Relaxed structures: I41/amd Mo2N(101) on Pnna BiTaO4(010)

3 cells of Mo2N(101) on 2 of BiTaO4(010), with [11-1] along [001]; the film is strained by +1.2% and −3.6% in the plane and +1.1% along its normal. The learned potential PET-MAD placed the film on the substrate, for up to three pairs of terminations. DFT then relaxed up to 6 Å on each side of the interface, with the rest of the substrate held and the rest of the film rigid, and the same atoms of each slab alone.

The interface (16 Bi, 48 Mo, 24 N, 64 O and 16 Ta atoms), relaxed in r2SCAN+rVV10:
168
Lattice="4.963 0 0 0 11.2677 0 0 0 51.2" pbc="T T F"
Bi 3.577 4.12 6.571
Bi 3.577 9.754 6.571
O 4.352 2.3 7.155
O 4.352 7.934 7.155
O 0.301 4.998 7.296
O 0.301 10.632 7.296
O 2.445 0.697 8.403
O 2.577 3.676 8.379
O 2.445 6.33 8.403
O 2.577 9.309 8.379
Ta 3.711 1.939 8.955
Ta 1.134 4.866 9.039
Ta 3.711 7.573 8.955
Ta 1.134 10.5 9.039
O 4.94 0.692 9.718
O 0.056 3.455 9.67
O 4.94 6.326 9.718
O 0.056 9.089 9.67
O 2.872 2.343 10.722
O 2.872 7.977 10.722
O 2.021 5.131 10.823
O 2.021 10.764 10.823
Bi 1.36 1.408 11.919
Bi 3.603 4.225 11.919
Bi 1.36 7.042 11.919
Bi 3.603 9.859 11.919
O 2.92 0.492 13.062
O 2.043 3.309 13.062
O 2.92 6.126 13.062
O 2.043 8.943 13.062
O 0.035 2.023 14.213
O 4.928 4.84 14.213
O 0.035 7.657 14.213
O 4.928 10.474 14.213
Ta 3.722 0.765 14.858
Ta 1.241 3.581 14.858
Ta 3.722 6.398 14.858
Ta 1.241 9.215 14.858
O 2.446 2.023 15.503
O 2.517 4.84 15.503
O 2.446 7.657 15.503
O 2.517 10.474 15.503
O 4.525 0.492 16.654
O 0.438 3.309 16.654
O 4.525 6.126 16.654
O 0.438 8.943 16.654
Bi 1.121 1.408 17.797
Bi 3.842 4.225 17.797
Bi 1.121 7.042 17.797
Bi 3.842 9.859 17.797
O 4.525 2.325 18.941
O 0.438 5.142 18.941
O 4.525 7.959 18.941
O 0.438 10.776 18.941
O 2.446 0.793 20.091
O 2.517 3.61 20.091
O 2.446 6.427 20.091
O 2.517 9.244 20.091
Ta 3.722 2.052 20.736
Ta 1.241 4.869 20.736
Ta 3.722 7.686 20.736
Ta 1.241 10.503 20.736
O 0.035 0.793 21.381
O 4.928 3.61 21.381
O 0.035 6.427 21.381
O 4.928 9.244 21.381
O 2.92 2.325 22.532
O 2.043 5.142 22.532
O 2.92 7.959 22.532
O 2.043 10.776 22.532
Bi 1.36 1.408 23.675
Bi 3.603 4.225 23.675
Bi 1.36 7.042 23.675
Bi 3.603 9.859 23.675
O 3.115 6.29 24.66
O 3.042 0.534 24.795
O 2.021 3.314 24.768
O 2.008 8.964 24.832
O 4.956 4.714 25.829
O 0.42 7.335 26.131
O 0.227 1.821 26.179
O 4.784 10.173 26.216
Ta 3.796 6.307 26.393
Ta 3.721 0.634 26.658
Ta 1.242 3.5 26.671
Ta 1.317 9.084 26.746
O 2.601 4.878 27.037
O 2.88 7.73 27.132
O 2.296 10.605 27.105
O 2.646 2.11 27.162
O 0.476 3.773 28.4
O 4.083 0.305 28.656
O 1.025 8.721 28.712
Bi 2.449 5.692 29.463
O 4.687 6.001 29.536
Bi 1.46 1.556 29.57
Mo 0.162 4.184 30.409
Mo 1.595 8.435 30.428
Mo 3.829 0.421 30.465
Mo 4.536 6.902 31.341
Mo 2.969 3.228 31.379
Mo 1.361 10.667 31.541
Mo 3.904 9.442 32.035
N 1.121 3.94 32.223
N 2.862 7.712 32.294
N 4.526 0.128 32.422
Mo 0.502 1.979 32.392
Mo 2.125 5.763 32.396
N 0.385 6.548 33.229
N 3.73 2.771 33.258
Mo 4.467 4.708 33.339
N 2.326 10.2 33.255
Mo 2.827 0.959 33.414
Mo 1.196 8.424 33.367
Mo 0.539 11.005 34.212
Mo 2.065 3.545 34.265
Mo 3.676 7.271 34.275
Mo 4.697 2.364 35.174
Mo 1.383 6.099 35.177
Mo 3 9.851 35.159
Mo 2.329 1.169 36.02
Mo 3.983 4.925 36.02
Mo 0.675 8.681 36.02
N 2.966 3.132 36.152
N 4.62 6.888 36.152
N 1.311 10.644 36.152
N 0.659 1.926 37.004
N 2.314 5.682 37.004
N 3.968 9.438 37.004
Mo 4.605 0.132 37.133
Mo 1.297 3.888 37.133
Mo 2.951 7.644 37.133
Mo 3.949 2.681 38.006
Mo 0.64 6.437 38.006
Mo 2.294 10.193 38.006
Mo 1.528 1.533 38.937
Mo 3.182 5.289 38.937
Mo 4.836 9.045 38.937
Mo 4.184 0.326 39.81
Mo 0.876 4.082 39.81
Mo 2.53 7.838 39.81
N 4.81 2.293 39.952
N 1.502 6.049 39.952
N 3.156 9.805 39.952
N 2.477 1.11 40.777
N 4.132 4.866 40.777
N 0.823 8.622 40.777
Mo 3.103 3.078 40.904
Mo 4.757 6.834 40.904
Mo 1.449 10.59 40.904
Mo 0.781 1.882 41.821
Mo 2.435 5.638 41.821
Mo 4.089 9.394 41.821
Mo 3.364 0.696 42.709
Mo 0.055 4.452 42.709
Mo 1.709 8.208 42.709
Mo 2.519 3.343 43.562
Mo 4.173 7.099 43.562
Mo 0.865 10.855 43.562
N 1.79 1.426 43.745
N 3.444 5.182 43.745
N 0.135 8.938 43.745
Mo 0.068 2.19 44.354
Mo 1.722 5.946 44.354
Mo 3.377 9.702 44.354
N 4.196 0.313 44.606
N 0.888 4.069 44.606
N 2.542 7.825 44.606

The strained slab of I41/amd Mo2N(101) alone (48 Mo and 24 N atoms), relaxed in r2SCAN+rVV10:
72
Lattice="4.963 0 0 0 11.2677 0 0 0 28" pbc="T T F"
Mo 2.721 0.992 6.971
Mo 4.376 4.748 6.971
Mo 1.067 8.503 6.971
Mo 2.655 3.274 7.988
Mo 4.309 7.03 7.988
Mo 1 10.786 7.988
N 4.135 0.348 8.106
N 0.826 4.104 8.105
N 2.48 7.86 8.105
Mo 0.364 2.063 8.724
Mo 2.018 5.819 8.724
Mo 3.673 9.575 8.724
N 3.672 2.82 9.67
N 0.363 6.576 9.67
N 2.018 10.332 9.67
Mo 2.9 0.915 9.753
Mo 4.554 4.671 9.753
Mo 1.246 8.427 9.753
Mo 1.977 3.589 10.706
Mo 3.631 7.345 10.706
Mo 0.323 11.101 10.706
Mo 4.665 2.368 11.545
Mo 1.356 6.124 11.545
Mo 3.011 9.88 11.545
Mo 2.292 1.195 12.411
Mo 3.946 4.951 12.411
Mo 0.637 8.707 12.411
N 2.928 3.158 12.542
N 4.583 6.914 12.542
N 1.274 10.67 12.542
N 0.622 1.953 13.394
N 2.276 5.708 13.394
N 3.931 9.464 13.394
Mo 4.568 0.158 13.523
Mo 1.259 3.914 13.523
Mo 2.913 7.67 13.523
Mo 3.911 2.708 14.397
Mo 0.603 6.463 14.397
Mo 2.257 10.219 14.397
Mo 1.49 1.559 15.328
Mo 3.145 5.315 15.328
Mo 4.799 9.071 15.328
Mo 4.147 0.353 16.201
Mo 0.839 4.109 16.201
Mo 2.493 7.864 16.201
N 4.773 2.319 16.342
N 1.464 6.075 16.342
N 3.119 9.831 16.342
N 2.44 1.136 17.167
N 4.094 4.892 17.167
N 0.786 8.648 17.167
Mo 3.066 3.104 17.294
Mo 4.72 6.86 17.294
Mo 1.411 10.616 17.294
Mo 0.743 1.909 18.211
Mo 2.397 5.664 18.211
Mo 4.052 9.42 18.211
Mo 3.326 0.722 19.099
Mo 0.018 4.478 19.099
Mo 1.672 8.234 19.099
Mo 2.482 3.369 19.953
Mo 4.136 7.125 19.953
Mo 0.828 10.881 19.953
N 1.752 1.452 20.136
N 3.406 5.208 20.136
N 0.098 8.964 20.136
Mo 0.03 2.216 20.744
Mo 1.685 5.972 20.744
Mo 3.339 9.728 20.744
N 4.159 0.339 20.996
N 0.85 4.095 20.996
N 2.505 7.851 20.996

The interface (16 Bi, 48 Mo, 24 N, 64 O and 16 Ta atoms), relaxed in r2SCAN+rVV10:
168
Lattice="4.963 0 0 0 11.2677 0 0 0 51.2" pbc="T T F"
Bi 3.577 4.12 6.567
Bi 3.577 9.754 6.567
O 4.352 2.3 7.151
O 4.352 7.934 7.151
O 0.301 4.998 7.293
O 0.301 10.632 7.293
O 2.445 0.697 8.399
O 2.577 3.676 8.375
O 2.445 6.33 8.399
O 2.577 9.309 8.375
Ta 3.711 1.939 8.951
Ta 1.134 4.866 9.035
Ta 3.711 7.573 8.951
Ta 1.134 10.5 9.035
O 4.94 0.692 9.714
O 0.056 3.455 9.666
O 4.94 6.326 9.714
O 0.056 9.089 9.666
O 2.872 2.343 10.719
O 2.872 7.977 10.719
O 2.021 5.131 10.819
O 2.021 10.764 10.819
Bi 1.36 1.408 11.915
Bi 3.603 4.225 11.915
Bi 1.36 7.042 11.915
Bi 3.603 9.859 11.915
O 2.92 0.492 13.059
O 2.043 3.309 13.059
O 2.92 6.126 13.059
O 2.043 8.943 13.059
O 0.035 2.023 14.209
O 4.928 4.84 14.209
O 0.035 7.657 14.209
O 4.928 10.474 14.209
Ta 3.722 0.765 14.854
Ta 1.241 3.581 14.854
Ta 3.722 6.398 14.854
Ta 1.241 9.215 14.854
O 2.446 2.023 15.499
O 2.517 4.84 15.499
O 2.446 7.657 15.499
O 2.517 10.474 15.499
O 4.525 0.492 16.65
O 0.438 3.309 16.65
O 4.525 6.126 16.65
O 0.438 8.943 16.65
Bi 1.121 1.408 17.793
Bi 3.842 4.225 17.793
Bi 1.121 7.042 17.793
Bi 3.842 9.859 17.793
O 4.525 2.325 18.937
O 0.438 5.142 18.937
O 4.525 7.959 18.937
O 0.438 10.776 18.937
O 2.446 0.793 20.087
O 2.517 3.61 20.087
O 2.446 6.427 20.087
O 2.517 9.244 20.087
Ta 3.722 2.052 20.732
Ta 1.241 4.869 20.732
Ta 3.722 7.686 20.732
Ta 1.241 10.503 20.732
O 0.035 0.793 21.377
O 4.928 3.61 21.377
O 0.035 6.427 21.377
O 4.928 9.244 21.377
O 2.92 2.325 22.528
O 2.043 5.142 22.528
O 2.92 7.959 22.528
O 2.043 10.776 22.528
Bi 1.36 1.408 23.671
Bi 3.603 4.225 23.671
Bi 1.36 7.042 23.671
Bi 3.603 9.859 23.671
O 3.044 0.549 24.739
O 3.025 6.198 24.744
O 1.97 8.959 24.784
O 2.019 3.38 24.853
O 4.713 10.174 25.883
O 0.306 1.793 26.075
O 4.722 4.555 26.199
O 0.194 7.398 26.215
Ta 3.733 6.175 26.537
Ta 3.871 0.607 26.577
Ta 1.247 9.185 26.623
Ta 1.324 3.371 26.819
O 2.234 10.688 27.028
O 2.593 7.764 27.109
O 2.777 2.097 27.162
O 2.178 5.07 27.189
O 4.44 0.038 28.345
O 4.123 6.185 28.564
O 0.673 8.944 28.573
O 0.832 3.218 28.673
Bi 1.283 6.794 28.744
Bi 2.451 0.424 29.41
Mo 0.13 10.173 30.214
Mo 3.633 6.39 30.466
Mo 1.373 2.956 30.556
N 2.318 4.83 30.573
N 3.813 8.444 30.579
N 0.421 0.963 30.652
Mo 2.273 9.316 31.52
Mo 3.822 1.771 31.587
Mo 0.691 5.607 31.578
Mo 3.371 4.205 32.212
Mo 0.023 8.15 32.249
Mo 1.478 0.55 32.37
Mo 0.882 3.168 33.202
N 1.758 5.013 33.345
N 3.268 8.801 33.331
Mo 4.159 10.651 33.26
N 4.799 1.362 33.37
Mo 2.416 6.953 33.404
N 4.153 3.93 34.242
N 2.504 0.179 34.29
N 0.7 7.739 34.303
Mo 1.552 9.613 34.318
Mo 3.171 2.126 34.421
Mo 0.021 5.821 34.37
Mo 0.791 0.94 35.252
Mo 2.484 4.725 35.284
Mo 4.029 8.51 35.318
Mo 0.063 3.533 36.15
Mo 1.717 7.289 36.15
Mo 3.372 11.045 36.15
Mo 2.72 2.326 37.023
Mo 4.374 6.082 37.023
Mo 1.065 9.838 37.023
N 1.702 0.534 37.155
N 3.356 4.29 37.155
N 0.048 8.045 37.155
N 1.05 3.084 38.006
N 2.704 6.84 38.006
N 4.359 10.595 38.006
Mo 0.033 1.29 38.136
Mo 1.687 5.045 38.136
Mo 3.341 8.801 38.136
Mo 2.685 0.083 39.009
Mo 4.339 3.839 39.009
Mo 1.031 7.595 39.009
Mo 1.747 2.764 39.959
Mo 3.402 6.52 39.959
Mo 0.093 10.276 39.959
Mo 4.373 1.571 40.762
Mo 1.065 5.327 40.762
Mo 2.719 9.083 40.762
N 0.061 3.526 40.956
N 1.716 7.282 40.956
N 3.37 11.038 40.956
N 2.714 2.333 41.819
N 4.368 6.089 41.819
N 1.059 9.845 41.819
Mo 1.718 0.53 42.006
Mo 3.372 4.286 42.006
Mo 0.064 8.042 42.006
Mo 0.977 3.116 42.835
Mo 2.631 6.872 42.835
Mo 4.285 10.628 42.835
Mo 3.627 1.909 43.646
Mo 0.318 5.665 43.646
Mo 1.973 9.421 43.646
Mo 0.986 0.858 44.457
Mo 2.641 4.614 44.457
Mo 4.295 8.37 44.457
N 2.057 2.63 44.686
N 3.711 6.386 44.686
N 0.402 10.142 44.686

The strained slab of I41/amd Mo2N(101) alone (48 Mo and 24 N atoms), relaxed in r2SCAN+rVV10:
72
Lattice="4.963 0 0 0 11.2677 0 0 0 28" pbc="T T F"
N 0.339 1.087 6.897
N 1.993 4.843 6.897
N 3.648 8.599 6.897
Mo 1.321 2.897 7.105
Mo 2.975 6.653 7.105
Mo 4.629 10.409 7.105
Mo 3.711 1.827 7.961
Mo 0.402 5.583 7.961
Mo 2.057 9.339 7.961
Mo 1.439 0.6 8.67
Mo 3.094 4.356 8.67
Mo 4.748 8.112 8.67
Mo 0.695 3.191 9.513
Mo 2.349 6.947 9.513
Mo 4.003 10.703 9.513
N 4.709 1.367 9.744
N 1.4 5.123 9.744
N 3.054 8.879 9.744
N 2.337 0.196 10.619
N 3.992 3.952 10.619
N 0.683 7.708 10.619
Mo 3.006 2.147 10.796
Mo 4.66 5.903 10.796
Mo 1.352 9.659 10.796
Mo 0.641 0.968 11.649
Mo 2.295 4.724 11.649
Mo 3.949 8.48 11.649
Mo 4.731 3.619 12.568
Mo 1.422 7.375 12.568
Mo 3.076 11.13 12.568
Mo 2.424 2.412 13.441
Mo 4.079 6.168 13.441
Mo 0.77 9.924 13.441
N 1.407 0.62 13.572
N 3.061 4.375 13.572
N 4.715 8.131 13.572
N 0.755 3.17 14.424
N 2.409 6.926 14.424
N 4.063 10.681 14.424
Mo 4.7 1.375 14.553
Mo 1.392 5.131 14.553
Mo 3.046 8.887 14.553
Mo 2.389 0.169 15.427
Mo 4.044 3.925 15.427
Mo 0.735 7.681 15.427
Mo 1.452 2.85 16.377
Mo 3.106 6.606 16.377
Mo 4.761 10.361 16.377
Mo 4.078 1.657 17.179
Mo 0.769 5.413 17.179
Mo 2.423 9.169 17.179
N 4.729 3.612 17.373
N 1.42 7.368 17.373
N 3.074 11.123 17.373
N 2.418 2.419 18.237
N 4.073 6.175 18.237
N 0.764 9.931 18.237
Mo 1.422 0.616 18.424
Mo 3.077 4.372 18.424
Mo 4.731 8.128 18.424
Mo 0.681 3.202 19.253
Mo 2.336 6.958 19.253
Mo 3.99 10.714 19.253
Mo 3.332 1.995 20.063
Mo 0.023 5.751 20.063
Mo 1.677 9.507 20.063
Mo 0.691 0.944 20.875
Mo 2.345 4.7 20.875
Mo 4 8.456 20.875
N 1.761 2.716 21.104
N 3.416 6.472 21.104
N 0.107 10.228 21.104
